Relaxed structures from a DFT study of bis(hexafluoroacetylacetonato)palladium adsorbed on bare Cu(111)

They can include metastable forms and reference structures, such as a clean host or a free molecule. Learned potentials proposed many of the starting structures, and made any amorphous part.

The free adsorbate (C10F12H2O4Pd), relaxed in vdW-DF2:
29
C10F12H2O4Pd
Pd 0.005 0.011 0.007
F -3.718 1.638 2.44
C -3.996 1.149 1.195
F -4.954 1.952 0.637
F -4.532 -0.099 1.338
C -2.701 1.085 0.342
O -1.821 0.325 0.869
C -2.635 1.823 -0.848
C -1.519 1.845 -1.697
C -1.572 2.709 -2.986
F -0.586 3.654 -2.962
F -1.384 1.925 -4.088
F -2.767 3.358 -3.135
O -0.402 1.238 -1.576
H -3.493 2.41 -1.127
F 4.553 0.092 -1.312
C 3.996 -1.15 -1.196
F 4.941 -1.981 -0.655
F 3.71 -1.607 -2.45
C 2.703 -1.082 -0.34
O 1.829 -0.309 -0.859
C 2.632 -1.829 0.844
C 1.52 -1.843 1.698
C 1.57 -2.713 2.983
F 2.749 -3.395 3.111
F 0.558 -3.629 2.974
F 1.422 -1.927 4.091
O 0.41 -1.222 1.586
H 3.484 -2.428 1.115
